Relaxed structures: amorphous Hf65La35 oxynitride with 6% N

A learned potential made each cell by melting and quenching, and DFT then relaxed it at 0 K.

A cell of the glass, with its volume free (Hf23La12N4O58), relaxed in r2SCAN+rVV10:
97
Lattice="11.2027 0 0 0 11.2027 0 0 0 11.2027" pbc="T T T"
La 4.923 2.326 0.059
O 9.185 4.36 0.06
Hf 10.314 10.9 0.141
O 9.588 1.787 0.299
O 0.807 3.515 0.251
O 2.864 1.28 0.624
O 2.016 6.486 0.582
O 0.713 9.76 0.619
O 5.458 6.124 0.744
Hf 7.216 5.223 0.769
O 4.041 8.5 0.778
O 9.208 9.097 0.812
O 3.418 4.042 0.961
O 6.922 3.166 1.344
La 0.18 7.75 1.328
Hf 5.526 9.671 1.3
Hf 7.994 1.434 1.638
Hf 2.177 2.623 1.864
La 10.371 3.771 2.018
O 9.558 0.03 2.075
O 6.968 11.05 2.246
O 0.419 1.831 2.327
La 3.488 6.04 2.369
O 7.807 5.602 2.641
O 6.887 8.451 2.627
O 1.284 4.515 2.705
Hf 8.592 9.58 2.799
O 4.475 10.351 2.965
O 1.885 7.941 3.134
O 8.856 2.364 3.19
O 3.477 2.534 3.348
O 10.347 8.757 3.323
O 4.496 7.588 3.902
Hf 6.595 6.904 3.951
Hf 3.274 9.235 3.99
La 10.868 0.67 4.082
O 5.57 5.165 4.274
O 11.102 6.247 4.346
La 7.545 3.87 4.615
Hf 1.176 4.7 4.739
O 8.442 10.322 4.669
O 3.104 4.969 4.773
Hf 0.541 8.278 4.754
O 5.955 2.196 4.889
N 1.462 10.215 4.853
O 0.609 2.814 4.959
Hf 4.217 3.147 5.021
La 6.158 11.051 4.987
O 8.195 6.435 5.192
O 9.441 4.031 5.797
O 6.206 7.798 5.772
O 4.037 9.834 5.812
O 3.354 1.553 6.031
O 2.084 7.56 5.984
Hf 9.94 5.999 6.129
La 4.153 6.626 6.204
O 10.086 1.092 6.286
O 10.536 8.095 6.391
Hf 2.482 10.839 6.599
O 0.48 4.948 6.662
Hf 10.777 2.875 6.807
O 6.688 4.881 6.918
O 7.095 0.008 7.07
O 4.074 4 7.057
La 9.281 10.276 7.107
Hf 7.283 6.939 7.285
O 1.25 2.059 7.768
O 1.295 9.948 7.915
Hf 3.388 2.264 7.997
N 9.112 6.136 7.978
O 7.85 8.693 8.238
La 1.097 7.709 8.271
O 3.641 0.247 8.397
Hf 5.568 4.593 8.504
N 5.71 6.735 8.535
N 9.995 3.09 8.829
O 5.191 2.463 8.926
La 6.145 10.898 9.077
O 0.694 5.433 9.44
O 3.184 8.217 9.351
Hf 0.571 2.41 9.732
O 2.571 3.033 9.662
O 3.948 5.38 9.727
Hf 9.892 5.653 9.696
O 9.219 10.4 9.721
O 6.89 4.168 10.023
O 10.463 7.624 10.034
Hf 8.441 2.808 10.114
O 0.541 0.547 10.192
Hf 8.459 8.471 10.193
Hf 4.699 7.282 10.272
La 2.624 10.428 10.522
O 7.223 1.244 10.643
Hf 2.234 4.88 10.638
O 6.446 8.845 10.703
O 8.244 6.575 10.849
O 4.936 11.051 11.169

A cell of the glass, with its volume free (Hf23La13N3O61), relaxed in r2SCAN+rVV10:
100
Lattice="11.159 0 0 0 11.159 0 0 0 11.159" pbc="T T T"
La 7.482 1.023 0.028
Hf 1.674 8.6 0.105
O 9.861 2.121 0.246
O 10.72 7.82 0.201
O 3.409 7.291 0.382
O 1.695 3.993 0.606
Hf 5.043 8.459 0.601
O 3.441 9.831 0.618
O 7.392 8.59 0.7
Hf 9.524 9.352 0.782
O 0.228 10.245 0.765
Hf 9.046 3.854 1.04
O 6.035 6.36 1.187
O 5.988 0.577 1.428
O 2.259 0.982 1.429
Hf 3.02 2.876 1.589
O 9.023 11.045 1.696
O 8.621 5.637 1.958
La 11.045 1.396 2.102
O 1.58 8.185 2.134
La 11.035 6.379 2.177
O 7.798 2.707 2.303
O 9.309 8.158 2.449
O 10.521 3.823 2.525
Hf 7.35 7.18 2.483
O 5.129 8.343 2.593
O 4.627 3.164 2.694
Hf 6.014 1.745 3.033
La 2.32 10.293 3.068
O 1.687 5.418 3.236
O 1.904 2.551 3.376
O 4.326 0.488 3.757
La 3.409 6.786 3.775
La 8.972 10.079 3.871
O 0.133 10.957 3.951
O 7.085 0.322 4.217
Hf 0.726 3.944 4.24
O 7.142 5.983 4.186
O 7.238 8.554 4.163
La 8.545 4.033 4.338
O 10.512 2.385 4.665
O 10.475 5.484 4.742
O 3.102 8.903 4.768
La 5.279 9.828 4.844
O 6.346 2.766 4.876
O 3.718 4.977 5.294
La 3.506 2.047 5.387
Hf 11.156 0.781 5.703
Hf 7.555 7.301 5.752
O 9.424 8.297 5.808
N 9.231 0.024 5.879
O 1.983 0.342 5.896
O 1.486 3.497 6.047
Hf 7.449 1.166 6.061
O 5.561 7.198 6.053
O 5.489 0.714 6.431
La 5.762 4.619 6.36
N 1.459 6.779 6.405
O 8.262 2.906 6.545
Hf 10.614 6.575 6.516
O 8.396 5.702 6.589
Hf 2.467 5.063 6.899
La 2.035 9.28 7.196
O 4.569 9.607 7.251
O 4.094 3.252 7.392
Hf 9.204 9.736 7.352
O 11.095 10.597 7.493
O 7.342 8.398 7.664
O 7.621 11.053 7.812
O 4.096 5.932 7.887
Hf 4.995 7.769 7.94
O 10.696 5.343 8.142
O 10.326 8.001 8.175
Hf 5.571 11.123 8.326
La 8.718 3.935 8.483
O 6.284 4.412 8.663
O 10.596 2.559 8.785
O 3.203 8.042 8.85
O 3.888 0.869 8.918
O 2.175 4.534 8.955
O 6.318 1.741 9.2
Hf 4.735 2.97 9.271
La 10.922 0.409 9.644
Hf 10.447 6.659 9.694
Hf 3.234 6.179 9.824
Hf 7.417 8.407 9.759
O 1.723 10.141 9.774
O 8.334 6.555 9.923
N 5.654 7.285 9.853
O 8.996 9.832 9.948
Hf 0.745 3.609 10.002
O 5.927 9.922 9.983
O 1.311 6.818 10.133
O 1.492 1.736 10.204
O 4.515 4.688 10.523
Hf 6.39 5.449 10.577
Hf 2.987 0.425 10.697
O 7.57 3.78 10.848
O 10.354 4.833 10.794
O 4.052 2.177 11.101

A cell of the glass, with its volume free (Hf23La12N4O58), relaxed in r2SCAN+rVV10:
97
Lattice="11.232 0 0 0 11.232 0 0 0 11.232" pbc="T T T"
O 8.627 4.337 0.042
Hf 8.732 9.944 0.048
O 10.831 9.842 0.183
O 0.134 1.805 0.445
O 1.062 7.255 0.381
O 9.177 7.734 0.379
Hf 4.164 2.41 0.457
O 6.543 6.512 0.456
Hf 1.093 11.129 0.643
La 4.977 10.487 0.67
O 4.58 8.174 0.918
O 2.554 9.798 0.852
Hf 10.44 3.66 1.055
O 6.063 1.455 1.223
Hf 8.296 5.954 1.273
O 2.943 5.921 1.417
O 2.725 1.212 1.501
Hf 2.568 7.969 1.618
O 8.844 2.432 1.722
O 8.606 10.245 1.936
O 4.229 3.554 2.073
N 0.958 3.637 2.216
O 10.034 5.315 2.215
La 10.375 8.453 2.369
O 0.365 0.076 2.571
O 7.059 5.014 2.569
La 5.636 6.969 2.726
Hf 2.664 4.551 2.926
O 8.243 7.365 2.902
Hf 1.345 1.861 3.024
La 6.301 2.948 3.132
O 1.209 7.914 3.144
O 3.631 8.324 3.442
La 9.259 0.576 3.559
O 6.318 9.079 3.987
O 4.017 5.716 4.051
O 2.63 2.837 4.211
O 1.408 5.485 4.394
O 7.687 1.85 4.547
O 11.011 2.16 4.464
O 9.516 9.463 4.472
La 10.435 4.847 4.668
Hf 2.419 7.178 4.7
Hf 7.932 8.18 4.696
O 4.47 0.894 5.007
O 5.418 3.545 5.24
La 4.523 9.919 5.168
O 6.706 6.574 5.358
O 9.443 6.74 5.535
Hf 4.986 5.473 5.872
Hf 3.651 2.451 5.958
O 1.446 8.077 6.132
O 3.965 7.28 6.175
Hf 11.168 1.893 6.494
La 10.605 8.922 6.517
O 0.25 11.038 6.463
La 7.151 2.5 6.671
O 9.194 1.245 6.778
O 3.564 4.397 6.847
O 8.627 4.374 6.802
O 8.156 8.467 6.832
O 1.98 1.735 6.925
O 11.106 3.864 6.999
Hf 7.894 6.263 7.145
O 5.771 9.907 7.065
O 6.224 5.068 7.471
O 3.238 10.548 7.539
O 4.845 1.974 7.652
La 2.911 8.027 8.142
Hf 1.434 11.182 8.127
Hf 7.164 9.325 8.382
Hf 4.913 0.094 8.462
O 7.001 0.288 8.5
Hf 9.905 4.191 8.58
O 9.428 6.14 8.573
O 0.86 9.311 8.568
N 11.061 1.559 8.663
O 6.745 7.345 8.716
Hf 9.129 0.787 8.767
La 4.655 4.182 8.945
O 9.138 9.892 8.997
O 8.452 2.754 9.149
O 1.417 6.473 9.068
O 4.785 9.34 9.483
O 3.939 6.374 9.881
La 10.814 7.712 9.878
O 1.851 0.519 10.051
Hf 1.077 2.484 10.066
O 4.529 0.787 10.31
N 0.063 4.31 10.363
Hf 5.534 7.555 10.392
N 2.863 3.552 10.478
O 5.843 3.296 10.713
Hf 1.981 5.525 10.717
O 6.928 9.3 10.68
O 8.519 0.68 10.772
Hf 7.633 2.478 11.224

A cell of the glass, with its volume free (Hf23La12N4O58), relaxed in r2SCAN+rVV10:
97
Lattice="11.1178 0 0 0 11.1178 0 0 0 11.1178" pbc="T T T"
Hf 8.614 9.045 0.104
O 5.061 1.104 0.378
O 10.712 8.502 0.405
O 2.335 1.595 0.473
Hf 3.43 10.958 0.507
Hf 6.897 6.074 0.646
O 8.549 4.977 0.726
Hf 7.127 0.591 0.904
O 10.832 1.69 1.106
O 7.377 7.916 1.333
O 8.678 10.521 1.548
O 1.105 10.598 1.553
N 5.526 5.058 1.696
La 3.961 7.462 1.811
La 4.005 3.098 1.852
O 7.58 2.221 1.996
O 3.777 9.695 1.977
O 1.641 3.506 2.188
La 9.489 3.58 2.231
Hf 0.278 8.887 2.435
Hf 1.267 1.484 2.463
O 6.164 0.087 2.656
O 1.62 7.508 2.723
O 3.178 0.95 2.923
O 9.763 7.953 3.032
O 7.599 6.064 3.395
La 7.57 9.248 3.384
Hf 5.888 5.137 3.735
O 4.055 6.11 3.791
Hf 4.347 10.529 3.838
Hf 6.889 1.623 3.923
O 5.48 3.161 3.85
O 5.392 8.722 3.894
O 0.182 1.874 4.132
O 10.238 4.955 4.112
La 1.657 5.447 4.092
O 0.066 10.116 4.09
O 8.326 0.278 4.478
O 8.261 3.061 4.495
Hf 9.167 6.733 4.526
O 2.57 3.406 4.901
O 3.179 9.476 4.995
O 5.351 0.789 5.054
Hf 10.138 0.369 5.199
O 8.117 8.24 5.367
O 5.596 5.122 5.824
Hf 9.426 3.957 5.872
La 4.562 7.501 5.913
Hf 1.144 2.604 6.004
O 2.199 6.739 6.041
O 10.612 7.242 5.999
O 8.284 5.59 6.053
La 1.221 9.254 6.109
La 4.553 2.862 6.281
O 1.241 0.614 6.448
O 10.122 2.085 6.434
O 0.308 4.448 6.386
O 9.919 10.394 6.82
Hf 0.729 6.287 7.379
Hf 6.852 5.038 7.486
La 8.846 8.373 7.514
O 2.369 2.678 7.583
O 6.457 2.96 7.565
O 6.618 7.065 7.645
O 2.857 10.104 7.633
O 8.806 4.022 7.888
O 6.537 9.773 8.119
Hf 2.246 0.766 8.291
O 4.762 4.755 8.328
N 4.086 7.522 8.357
N 0.906 8.102 8.477
La 9.157 1.51 8.566
O 4.266 1.249 8.673
O 10.184 6.286 8.779
O 1.685 5.417 9.022
Hf 2.773 8.84 9.17
O 0.511 1.342 9.301
Hf 5.899 8.106 9.255
Hf 5.705 11.054 9.337
Hf 3.625 5.845 9.533
O 7.125 5.01 9.716
La 5.546 3.142 9.823
Hf 9.197 4.847 9.85
O 7.966 7.717 9.846
O 7.176 1.368 10
O 9.618 10.573 10.039
O 9.832 3.041 10.137
O 1.937 10.57 10.133
N 4.437 9.717 10.19
Hf 0.46 7.065 10.282
La 1.176 3.453 10.585
O 5.209 6.798 10.723
O 3.53 4.187 10.801
O 2.423 7.351 10.789
O 6.909 10.055 10.787
Hf 0.141 0.141 10.929
O 10.977 5.332 11.109

A cell of the glass, with its volume free (Hf23La12N4O58), relaxed in r2SCAN+rVV10:
97
Lattice="11.1001 0 0 0 11.1001 0 0 0 11.1001" pbc="T T T"
O 4.143 2.528 0.01
O 1.321 1.341 0.226
La 7.827 6.115 0.317
La 0.566 6.623 0.266
La 4.194 8.029 0.45
O 9.501 7.757 0.504
O 1.83 4.376 0.632
O 10.949 10.258 0.622
Hf 6.468 0.247 0.723
O 4.68 10.326 0.706
O 6.981 2.245 0.842
O 7.965 10.111 0.975
O 5.364 4.956 1.167
O 10.437 2.392 1.438
Hf 5.301 3.032 1.746
O 2.194 10.666 1.709
Hf 0.352 0.645 1.953
O 8.513 4.521 2.03
O 2.546 6.896 1.96
O 5.335 1.007 2.457
O 0.232 5.573 2.503
Hf 2.261 4.914 2.622
La 9.088 8.935 2.65
Hf 3.88 10.685 2.739
Hf 10.249 3.823 2.792
O 4.446 8.64 2.801
O 3.455 3.26 2.925
O 7.389 6.943 2.928
O 9.867 11.09 2.98
O 6.405 3.406 3.429
Hf 7.452 5.037 3.815
Hf 2.526 7.879 3.786
O 6.894 9.598 3.8
O 0.93 1.094 3.882
O 1.017 3.758 3.887
Hf 5.89 7.839 4.078
O 9.684 2.533 4.25
N 0.461 7.975 4.24
O 2.726 9.839 4.267
O 9.534 5.102 4.427
O 5.64 5.786 4.515
N 2.379 5.938 4.51
O 3.833 0.942 4.556
Hf 2.405 2.34 4.596
Hf 10.162 0.596 4.907
Hf 0.273 5.96 4.885
O 9.406 9.703 5.118
La 5.909 1.989 5.151
O 4.114 7.804 5.296
O 8.025 0.832 5.464
Hf 7.447 9.95 5.742
O 3.518 3.736 5.819
O 7.597 4.179 5.763
Hf 4.046 5.775 5.842
O 6.766 8.039 5.883
Hf 9.614 3.576 6.021
Hf 11.038 8.774 6.018
O 0.393 10.801 6.332
La 3.313 10.161 6.404
O 10.316 7.012 6.529
O 1.813 1.963 6.553
O 5.727 10.887 6.568
O 10.137 1.75 6.712
N 0.152 4.649 6.655
O 1.738 8.499 6.904
Hf 1.987 3.836 7.379
O 2.741 5.817 7.456
O 5.461 5.756 7.514
O 6.161 2.675 7.575
O 8.166 9.751 7.717
Hf 7.089 4.58 7.78
La 7.974 1.075 7.938
O 9.001 3.791 7.991
Hf 0.435 0.964 8.055
La 6.308 8.067 8.197
Hf 10.108 5.732 8.265
O 8.185 6.353 8.278
O 4.041 8.69 8.358
Hf 2.376 7.518 8.586
O 3.346 3.376 8.841
O 0.839 2.939 8.91
O 2.41 0.545 9.009
La 4.731 1.275 8.983
O 0.42 6.94 9.03
O 0.265 10.227 9.047
O 9.819 1.123 9.347
N 6.691 0.396 9.808
O 7.031 4.307 9.802
La 4.724 4.914 10.011
La 9.266 9.772 10.119
O 3.051 6.367 10.152
O 9.922 5.131 10.316
O 6.057 7.227 10.388
Hf 2.153 2.874 10.514
O 2.123 8.623 10.488
Hf 1.564 10.497 10.569
La 8.95 2.921 10.675
